Relaxed point defects in V2O5 (P21/m)

Each is one defect in a periodic cell, named by the atoms that it adds and removes. Nearby atoms may have rearranged, and its site needn't be the most stable one. Unless it was free, the lattice is the bulk crystal's, which may come from another functional.

Zr in place of one V atom (O60V23Zr, charge +3), loosely relaxed in r2SCAN+rVV10:
84
Lattice="6.223 3.5368 7.026 6.2993 3.5368 -7.0592 0 10.6105 0" pbc="T T T"
O 6.525 8.021 -5.609
O 6.481 11.444 -5.594
O 4.682 2.645 -4.775
O 4.715 6.191 -4.791
O 4.604 9.734 -4.823
V 7.539 7.997 -4.199
V 7.476 11.46 -4.188
Zr 7.834 4.426 -3.705
O 7.141 6.269 -3.738
O 7.189 9.725 -3.668
O 7.134 13.194 -3.721
O 5.499 4.427 -3.388
O 5.306 7.981 -3.215
O 5.341 11.472 -3.185
V 5.045 6.241 -2.764
V 5.054 13.226 -2.755
V 4.99 9.725 -2.709
O 9.579 5.948 -2.596
O 9.593 13.49 -2.553
O 3.48 2.699 -2.257
O 3.474 6.133 -2.265
O 9.737 9.734 -2.321
O 3.435 9.732 -2.166
O 7.961 7.962 -2.125
O 7.923 11.492 -2.058
O 7.843 4.439 -1.704
V 1.549 2.679 -1.56
V 1.561 6.175 -1.559
V 1.508 9.716 -1.574
V 7.879 9.719 -1.471
V 7.875 6.306 -1.362
O 6.029 6.242 -1.315
O 6.039 9.667 -1.311
V 7.898 13.173 -1.34
O 6.047 13.285 -1.318
O 4.439 11.491 -0.239
O 4.182 4.463 -0.09
O 4.076 7.918 -0.083
O 1.902 2.774 0.031
O 1.888 6.17 -0.015
O 1.751 9.661 0.04
O 8.371 9.661 0.031
O 10.519 11.49 0.03
O 10.47 15.03 0.023
O 8.4 6.429 0.119
O 8.373 13.108 0.16
O 10.994 7.946 0.267
O 1.914 11.509 0.834
O 6.676 11.449 1.248
O 6.471 4.449 1.322
O 6.381 7.943 1.315
V 4.892 11.478 1.281
V 4.599 4.433 1.434
V 4.478 7.949 1.446
V 10.924 11.513 1.56
V 10.853 15.013 1.558
O 2.88 11.498 1.723
V 10.641 7.957 1.815
O 4.606 9.751 1.979
O 4.652 13.227 1.972
O 4.572 6.191 2.076
O 8.875 7.977 2.187
O 2.767 4.402 2.26
O 2.722 7.976 2.284
O 8.984 15.092 2.273
O 9.076 11.431 2.366
V 7.283 7.96 2.746
V 7.422 4.429 2.763
V 7.51 11.483 2.804
O 7.159 13.25 3.234
O 7.065 6.192 3.275
O 7.082 9.72 3.253
O 5.326 11.488 3.537
O 5.228 4.383 3.668
O 5.258 7.985 3.671
V 4.957 6.176 4.145
V 4.937 9.764 4.112
V 4.909 13.221 4.053
O 7.769 4.413 4.88
O 7.766 7.949 4.868
O 7.802 11.498 4.867
O 5.872 9.773 5.538
O 5.86 13.202 5.489
O 5.947 6.188 5.587

Zr in place of one V atom (O60V23Zr, atomic moments summing to 0.8 μB), loosely relaxed in r2SCAN+rVV10:
84
Lattice="6.223 3.5368 7.026 6.2993 3.5368 -7.0592 0 10.6105 0" pbc="T T T"
O 6.302 4.419 -6.014
O 6.523 8.008 -5.677
O 6.524 11.44 -5.672
O 4.628 2.633 -4.952
O 4.625 6.202 -4.963
O 4.64 9.73 -4.876
Zr 7.511 4.406 -4.45
V 7.517 7.995 -4.256
V 7.52 11.451 -4.259
O 7.191 6.276 -3.793
O 7.187 13.161 -3.789
O 7.177 9.724 -3.729
O 5.423 4.418 -3.43
O 5.331 7.955 -3.31
O 5.324 11.49 -3.296
V 5.047 6.18 -2.884
V 5.038 13.264 -2.873
V 5.014 9.722 -2.82
O 3.497 2.698 -2.298
O 3.503 6.145 -2.313
O 9.778 6.163 -2.334
O 9.77 9.737 -2.296
O 9.793 13.27 -2.296
O 3.475 9.728 -2.244
O 7.899 11.488 -2.151
O 7.928 15.028 -2.18
O 7.912 7.96 -2.142
V 7.888 6.178 -1.563
V 7.899 13.271 -1.562
V 1.625 2.653 -1.485
O 6.029 6.147 -1.456
V 1.655 6.192 -1.493
V 1.617 9.748 -1.47
V 7.87 9.73 -1.529
O 6.039 13.319 -1.457
O 6.018 9.704 -1.401
O 10.209 7.942 -0.11
O 4.374 11.565 -0.147
O 4.242 4.426 -0.02
O 8.24 6.144 -0.019
O 2.066 6.172 0.036
O 4.231 7.889 -0.033
O 8.255 9.771 0.006
O 10.459 11.524 -0.02
O 8.27 13.274 -0.023
O 10.476 15.007 -0.029
O 2.024 2.592 0.058
O 2.011 9.799 0.072
O 6.495 4.438 1.388
O 6.46 8.005 1.397
V 10.811 7.954 1.359
V 4.761 11.549 1.391
O 6.6 11.485 1.383
V 4.633 4.422 1.514
V 4.617 7.911 1.504
V 10.885 11.495 1.507
V 10.879 15.027 1.505
O 4.674 2.665 2.102
O 4.643 6.187 2.147
O 4.672 9.748 2.089
O 3.161 11.321 2.247
O 2.78 4.44 2.268
O 2.788 7.959 2.267
O 8.986 7.952 2.311
O 9.045 11.516 2.35
O 9.001 15.029 2.283
V 7.456 4.43 2.826
V 7.444 7.964 2.851
V 7.492 11.507 2.87
O 7.128 6.201 3.318
O 7.157 9.733 3.341
O 7.156 13.274 3.329
O 5.338 4.422 3.749
O 5.336 7.976 3.751
O 5.418 11.5 3.763
V 5.023 6.195 4.236
V 5.041 13.255 4.219
V 5.058 9.744 4.259
O 7.846 7.953 4.934
O 7.862 15.048 4.918
O 7.876 11.506 4.962
O 5.994 6.194 5.678
O 6.011 9.726 5.699
O 5.994 13.279 5.678

Zr in place of one V atom (O60V23Zr, charge +2, atomic moments summing to 0.9 μB), loosely relaxed in r2SCAN+rVV10:
84
Lattice="6.223 3.5368 7.026 6.2993 3.5368 -7.0592 0 10.6105 0" pbc="T T T"
O 6.535 7.98 -5.585
O 6.495 11.475 -5.576
O 4.703 2.649 -4.779
O 4.726 6.187 -4.781
O 4.631 9.728 -4.834
V 7.539 7.978 -4.162
V 7.477 11.471 -4.153
O 7.157 6.262 -3.651
O 7.191 9.722 -3.655
O 7.143 13.196 -3.641
Zr 7.917 15.033 -3.637
O 5.499 4.424 -3.365
O 5.335 7.974 -3.217
O 5.361 11.471 -3.189
V 5.075 6.227 -2.743
V 5.027 9.716 -2.721
V 5.088 13.232 -2.745
O 9.574 5.907 -2.582
O 9.577 13.538 -2.567
O 3.505 2.712 -2.3
O 3.499 6.144 -2.267
O 9.742 9.738 -2.297
O 3.461 9.708 -2.225
O 7.982 7.962 -2.089
O 7.942 11.491 -2.035
V 1.589 2.69 -1.604
O 7.819 4.436 -1.586
V 1.563 6.18 -1.6
V 1.541 9.699 -1.618
V 7.895 9.719 -1.448
O 6.03 6.264 -1.275
V 7.879 6.292 -1.325
O 6.05 9.672 -1.3
V 7.891 13.181 -1.306
O 6.039 13.25 -1.274
O 4.379 11.482 -0.271
O 1.998 2.856 -0.083
O 4.199 4.484 -0.081
O 1.874 6.17 -0.051
O 4.076 7.898 -0.075
O 1.849 9.552 -0.072
O 10.549 11.481 0.029
O 10.494 15.037 0.027
O 8.425 6.449 0.147
O 8.375 9.67 0.06
O 8.39 13.077 0.186
O 10.998 7.956 0.272
O 1.607 11.515 1.194
V 4.831 11.486 1.249
O 6.619 11.459 1.21
O 6.473 4.462 1.329
O 6.373 7.935 1.3
V 4.604 4.432 1.447
V 4.484 7.949 1.452
V 10.934 11.505 1.565
V 10.875 15.016 1.563
V 10.663 7.959 1.822
O 2.83 11.53 1.786
O 4.592 9.755 1.957
O 4.651 13.235 1.957
O 4.562 6.191 2.092
O 8.884 7.986 2.18
O 2.763 4.392 2.289
O 2.716 7.983 2.312
O 9.053 11.431 2.317
O 8.998 15.086 2.271
V 7.294 7.963 2.73
V 7.436 4.431 2.765
V 7.483 11.488 2.756
O 7.062 6.197 3.249
O 7.053 9.728 3.193
O 7.14 13.255 3.194
O 5.314 11.492 3.518
O 5.207 4.382 3.674
O 5.232 7.995 3.655
V 4.924 9.773 4.085
V 4.911 13.218 4.061
V 4.961 6.182 4.159
O 7.766 7.985 4.796
O 7.802 11.471 4.792
O 7.795 15.025 4.872
O 5.864 9.78 5.503
O 5.86 13.192 5.479
O 5.96 6.206 5.574

C in place of one O atom (CO59V24, atomic moments summing to 3.8 μB), loosely relaxed in r2SCAN+rVV10:
84
Lattice="6.223 3.5368 7.026 6.2993 3.5368 -7.0592 0 10.6105 0" pbc="T T T"
O 6.569 7.91 -5.681
O 6.569 11.531 -5.684
O 6.581 4.435 -5.634
O 4.702 2.66 -4.958
O 4.713 9.714 -4.981
O 4.686 6.191 -4.924
V 7.486 7.957 -4.212
V 7.493 11.496 -4.225
V 7.459 4.426 -4.14
O 7.18 6.2 -3.689
O 7.177 9.726 -3.75
O 7.172 13.257 -3.701
O 5.395 11.492 -3.354
O 5.413 4.43 -3.304
O 5.403 7.955 -3.336
V 5.107 9.725 -2.883
V 5.113 13.259 -2.859
V 5.083 6.197 -2.829
O 3.543 2.676 -2.387
O 3.542 9.702 -2.406
O 3.513 6.191 -2.32
O 9.745 13.242 -2.261
O 9.757 6.203 -2.218
O 9.779 9.729 -2.2
O 7.887 7.975 -2.108
O 7.894 11.485 -2.123
O 7.866 15.031 -2.048
V 1.65 9.724 -1.764
V 1.656 2.643 -1.731
V 1.663 6.205 -1.571
V 7.882 6.205 -1.484
V 7.862 9.732 -1.495
V 7.881 13.249 -1.493
O 6.017 6.214 -1.372
O 6.004 9.755 -1.388
O 6.007 13.21 -1.369
O 2.484 1.964 -0.161
O 2.478 10.359 -0.16
O 10.556 7.968 -0.065
O 10.553 11.471 -0.084
O 10.543 15.036 -0.09
O 4.165 4.43 0.017
O 2.013 6.243 -0.027
O 4.19 7.927 0
O 8.238 9.734 0.044
O 8.267 13.231 0.043
O 8.273 6.22 0.05
C 3.019 11.466 0.198
O 6.362 11.535 1.303
O 6.463 4.455 1.405
O 6.479 7.878 1.385
V 4.593 7.925 1.535
V 10.915 7.959 1.478
V 10.925 11.482 1.456
V 10.914 15.034 1.45
V 4.573 4.443 1.553
V 4.623 11.499 1.72
O 4.607 9.656 2.144
O 8.992 11.49 2.139
O 4.589 2.727 2.187
O 4.613 6.18 2.222
O 9.04 7.971 2.211
O 9.052 15.023 2.164
O 2.745 4.434 2.323
O 2.755 7.95 2.311
O 2.752 11.495 2.485
V 7.466 11.474 2.72
V 7.515 4.419 2.753
V 7.487 7.979 2.762
O 7.138 9.733 3.199
O 7.185 13.247 3.293
O 7.247 6.199 3.361
O 5.23 11.497 3.64
O 5.338 4.427 3.821
O 5.361 7.943 3.788
V 4.982 9.691 4.206
V 4.988 13.301 4.242
V 5.012 6.193 4.283
O 7.87 15.007 4.702
O 7.902 11.486 4.776
O 7.874 7.977 4.888
O 6.017 9.803 5.58
O 6.053 13.191 5.63
O 6.083 6.175 5.686

C in place of one O atom (CO59V24, charge +2), loosely relaxed in r2SCAN+rVV10:
84
Lattice="6.223 3.5368 7.026 6.2993 3.5368 -7.0592 0 10.6105 0" pbc="T T T"
O 6.575 4.467 -5.673
O 6.601 7.916 -5.693
O 6.563 11.496 -5.697
O 4.695 2.663 -4.978
O 4.697 9.71 -4.97
O 4.686 6.192 -4.942
V 7.463 4.416 -4.204
V 7.509 7.953 -4.197
V 7.493 11.491 -4.233
O 7.186 6.193 -3.713
O 7.175 9.723 -3.744
O 7.182 13.26 -3.743
O 5.381 11.489 -3.363
O 5.404 4.42 -3.329
O 5.394 7.958 -3.337
V 5.067 9.725 -2.883
V 5.075 13.259 -2.87
V 5.076 6.191 -2.843
O 3.509 2.647 -2.371
O 3.508 9.72 -2.362
O 3.512 6.193 -2.326
O 9.743 6.205 -2.234
O 9.768 9.735 -2.229
O 9.748 13.243 -2.245
O 7.877 7.971 -2.116
O 7.885 11.488 -2.137
O 7.875 15.022 -2.099
V 1.673 6.202 -1.556
V 1.67 9.701 -1.591
V 7.858 6.191 -1.493
V 7.812 9.732 -1.502
V 7.857 13.255 -1.506
O 6.005 6.193 -1.381
O 5.975 9.762 -1.389
O 5.984 13.215 -1.396
O 2.491 2.081 -0.091
O 10.553 7.98 -0.086
O 2.098 9.764 -0.061
O 10.577 11.474 -0.089
O 10.532 15.02 -0.092
O 4.182 4.386 0.04
O 2.05 6.218 -0.022
O 8.266 6.204 0.035
O 4.222 7.953 0.003
O 8.232 9.741 0.027
O 8.233 13.239 0.033
C 3.326 12.031 0.387
O 6.378 11.499 1.271
O 6.474 4.529 1.403
O 6.472 7.874 1.422
V 10.99 11.486 1.441
V 10.935 15.028 1.438
V 4.59 7.954 1.541
V 10.91 7.963 1.456
V 4.618 4.442 1.564
V 4.741 11.5 1.758
O 4.651 2.727 2.239
O 4.588 6.198 2.241
O 9.043 7.974 2.198
O 4.602 9.679 2.181
O 9.032 11.48 2.163
O 9.056 15.021 2.178
O 2.768 4.416 2.342
O 2.755 7.949 2.306
O 2.746 11.516 2.329
V 7.53 4.367 2.755
V 7.511 7.996 2.776
V 7.541 11.484 2.774
O 7.157 13.224 3.149
O 7.138 9.751 3.18
O 7.258 6.185 3.382
O 5.225 11.498 3.635
O 5.347 4.457 3.842
O 5.367 7.932 3.836
V 4.955 6.197 4.206
V 4.976 9.697 4.234
V 4.968 13.307 4.244
O 7.893 7.995 4.847
O 7.906 11.489 4.765
O 7.868 14.955 4.753
V 7.76 6.174 5.212
O 6.025 9.813 5.591
O 6.036 13.173 5.594
O 6.139 6.173 5.722

C in place of one O atom (CO59V24, charge +4), loosely relaxed in r2SCAN+rVV10:
84
Lattice="6.223 3.5368 7.026 6.2993 3.5368 -7.0592 0 10.6105 0" pbc="T T T"
O 6.613 7.918 -5.676
O 6.559 11.522 -5.674
O 6.569 4.448 -5.64
O 4.644 2.662 -4.951
O 4.687 6.182 -4.906
O 4.697 9.712 -4.942
V 7.458 4.416 -4.173
V 7.523 7.957 -4.192
V 7.495 11.499 -4.231
O 7.191 9.728 -3.751
O 7.173 6.191 -3.699
O 7.148 13.256 -3.714
O 5.389 4.409 -3.299
O 5.386 7.952 -3.309
O 5.382 11.492 -3.346
V 5.055 9.716 -2.864
V 5.079 6.175 -2.819
V 5.099 13.242 -2.83
O 3.474 2.608 -2.332
O 3.496 6.154 -2.281
O 9.769 6.209 -2.268
O 3.486 9.73 -2.339
O 9.784 9.75 -2.248
O 9.822 13.2 -2.2
O 7.895 7.969 -2.114
O 7.899 11.493 -2.142
O 7.905 15.012 -2.083
O 1.718 4.413 -1.825
V 1.671 9.764 -1.573
V 7.88 6.195 -1.49
V 1.764 6.286 -1.466
V 7.831 9.737 -1.504
V 7.923 13.249 -1.5
O 6.018 6.177 -1.374
O 5.982 9.761 -1.391
O 5.998 13.212 -1.388
O 4.147 7.781 -0.106
O 10.572 7.981 -0.081
O 10.525 15.014 -0.07
O 2.391 2.096 0.034
O 4.157 4.345 0.006
O 8.293 6.209 0.036
O 8.249 9.771 0.023
O 2.098 9.856 -0.046
O 10.564 11.452 -0.046
O 8.256 13.217 0.045
O 2.071 6.357 0.077
C 3.239 12.095 0.506
O 6.428 7.961 1.197
O 6.443 11.467 1.326
O 6.473 4.503 1.357
V 4.492 7.862 1.429
V 4.59 4.406 1.528
V 10.909 7.957 1.464
V 11.003 11.474 1.475
V 10.92 15.029 1.461
O 4.542 9.745 1.699
V 4.794 11.414 1.797
O 8.967 8.038 2.122
O 4.662 2.676 2.15
O 4.623 6.187 2.151
O 9.049 11.474 2.232
O 9.014 14.99 2.194
O 2.788 4.41 2.334
O 2.772 8.001 2.284
O 2.751 11.507 2.382
V 7.394 8.058 2.562
V 7.479 4.347 2.728
V 7.557 11.48 2.82
O 7.129 13.208 3.182
O 7.308 6.272 3.29
O 7.133 9.718 3.29
O 5.2 11.416 3.622
O 5.359 7.99 3.655
O 5.359 4.451 3.758
V 4.981 6.205 4.213
V 4.99 13.317 4.216
V 5.087 9.655 4.373
O 7.882 11.502 4.826
O 7.823 14.999 4.798
V 7.841 6.272 5.023
O 6.112 6.204 5.583
O 6.024 13.161 5.58
O 6.061 9.736 5.738

C in place of one O atom (CO59V24, charge +1, atomic moments summing to 4.8 μB), loosely relaxed in r2SCAN+rVV10:
84
Lattice="6.223 3.5368 7.026 6.2993 3.5368 -7.0592 0 10.6105 0" pbc="T T T"
O 6.596 7.926 -5.673
O 6.565 11.527 -5.673
O 6.489 4.421 -5.627
O 4.719 9.717 -4.959
O 4.678 2.661 -4.94
O 4.702 6.184 -4.926
V 7.334 4.427 -4.152
V 7.521 7.981 -4.205
V 7.508 11.485 -4.232
O 7.354 6.19 -3.771
O 7.32 13.262 -3.766
O 7.175 9.729 -3.732
O 5.509 4.423 -3.342
O 5.423 7.941 -3.322
O 5.419 11.508 -3.333
V 5.072 6.206 -2.851
V 5.102 13.24 -2.859
V 5.131 9.727 -2.844
O 3.558 2.674 -2.315
O 3.522 6.153 -2.32
O 3.572 9.73 -2.321
O 9.773 6.234 -2.183
O 9.764 9.73 -2.226
O 9.784 13.21 -2.222
O 7.944 15.031 -2.155
O 7.88 7.969 -2.101
O 7.898 11.49 -2.118
V 1.658 2.671 -1.792
V 1.672 9.727 -1.816
V 1.696 6.201 -1.53
V 7.916 6.2 -1.496
V 7.913 9.736 -1.48
V 7.929 13.247 -1.504
O 6.05 6.156 -1.431
O 6.038 9.757 -1.374
O 6.065 13.27 -1.415
O 2.199 1.997 -0.082
O 10.484 7.961 -0.075
O 2.198 10.348 -0.077
O 10.581 11.487 -0.08
O 10.549 15.03 -0.087
O 4.161 4.35 0.017
O 2.073 6.256 0.008
O 4.187 8.009 -0.009
O 8.283 13.241 0.041
O 8.253 6.193 0.051
O 8.274 9.747 0.062
C 2.334 11.48 0.457
O 6.391 11.52 1.314
O 6.459 4.41 1.38
O 6.469 7.933 1.364
V 4.574 4.435 1.548
V 4.567 7.938 1.53
V 10.793 7.957 1.475
V 10.969 11.495 1.455
V 10.91 15.027 1.452
O 2.713 11.484 1.751
V 4.788 11.496 1.931
O 4.652 6.188 2.142
O 9.016 7.983 2.221
O 4.609 9.659 2.236
O 9.059 11.469 2.155
O 9.054 15.021 2.154
O 4.589 2.714 2.265
O 2.779 4.49 2.324
O 2.769 7.906 2.29
V 7.512 4.416 2.727
V 7.443 7.984 2.751
V 7.563 11.46 2.779
O 7.137 9.727 3.226
O 7.238 6.201 3.317
O 7.21 13.238 3.269
O 5.243 11.498 3.704
O 5.361 4.445 3.79
O 5.4 7.92 3.785
V 5.018 6.184 4.294
V 5.023 9.636 4.261
V 5.003 13.358 4.282
O 7.877 15.012 4.683
O 7.929 11.484 4.757
O 7.869 7.972 4.918
O 6.054 9.789 5.627
O 6.059 13.2 5.635
O 6.036 6.165 5.676

C in place of one O atom (CO59V24, charge +3, atomic moments summing to 0.9 μB), loosely relaxed in r2SCAN+rVV10:
84
Lattice="6.223 3.5368 7.026 6.2993 3.5368 -7.0592 0 10.6105 0" pbc="T T T"
O 6.478 4.429 -5.706
O 6.589 7.922 -5.7
O 6.554 11.525 -5.695
O 4.658 2.679 -4.953
O 4.671 6.185 -4.951
O 4.696 9.728 -4.959
V 7.525 11.469 -4.268
V 7.235 4.412 -4.217
V 7.536 7.958 -4.228
O 7.196 6.198 -3.763
O 7.19 9.724 -3.784
O 7.335 13.296 -3.835
O 5.461 4.416 -3.35
O 5.401 11.513 -3.363
O 5.377 7.963 -3.337
V 5.06 9.735 -2.877
V 5.031 13.235 -2.858
V 5.07 6.223 -2.848
O 3.498 2.652 -2.3
O 3.518 6.162 -2.312
O 9.757 6.21 -2.284
O 3.511 9.729 -2.336
O 9.785 13.253 -2.274
O 7.888 7.979 -2.156
O 9.792 9.745 -2.248
O 7.899 11.496 -2.189
O 7.909 15.037 -2.127
V 1.548 2.593 -1.662
V 1.663 9.684 -1.553
V 1.702 6.17 -1.511
V 7.894 6.194 -1.522
V 7.843 9.743 -1.534
O 6.036 13.248 -1.455
V 7.915 13.269 -1.538
O 6.028 6.178 -1.42
O 5.991 9.771 -1.411
O 4.259 7.775 -0.052
O 10.42 7.977 -0.088
O 10.547 11.501 -0.077
O 10.5 15.042 -0.071
O 4.24 4.375 0.006
O 2.062 6.191 0.026
O 8.276 6.216 0.011
O 2.092 9.734 -0.025
O 8.244 9.757 -0.003
O 8.273 13.237 0.003
O 2.331 2.086 0.069
C 3.035 12.076 0.868
O 6.485 11.507 1.273
O 6.511 4.541 1.42
O 6.472 7.877 1.425
V 10.982 11.502 1.444
V 4.648 4.42 1.534
V 4.59 7.873 1.487
V 10.758 7.972 1.454
V 10.916 15.041 1.453
V 4.842 11.442 1.715
O 4.563 9.736 1.887
O 2.671 11.702 2.066
O 4.719 2.705 2.173
O 4.617 6.18 2.213
O 9.061 11.475 2.221
O 9.058 15.04 2.238
O 2.79 4.399 2.297
O 2.783 7.933 2.25
O 8.998 7.985 2.266
V 7.525 4.403 2.803
V 7.449 7.981 2.83
V 7.569 11.493 2.826
O 7.097 9.75 3.243
O 7.171 13.223 3.192
O 7.244 6.192 3.442
O 5.205 11.478 3.586
O 5.359 4.448 3.826
O 5.354 7.975 3.768
V 5.011 6.202 4.249
V 4.992 13.313 4.218
V 5.048 9.707 4.291
O 7.916 11.469 4.806
O 7.87 14.942 4.829
O 7.862 7.993 4.927
O 6.017 13.14 5.591
O 6.058 6.2 5.738
O 6.007 9.832 5.67
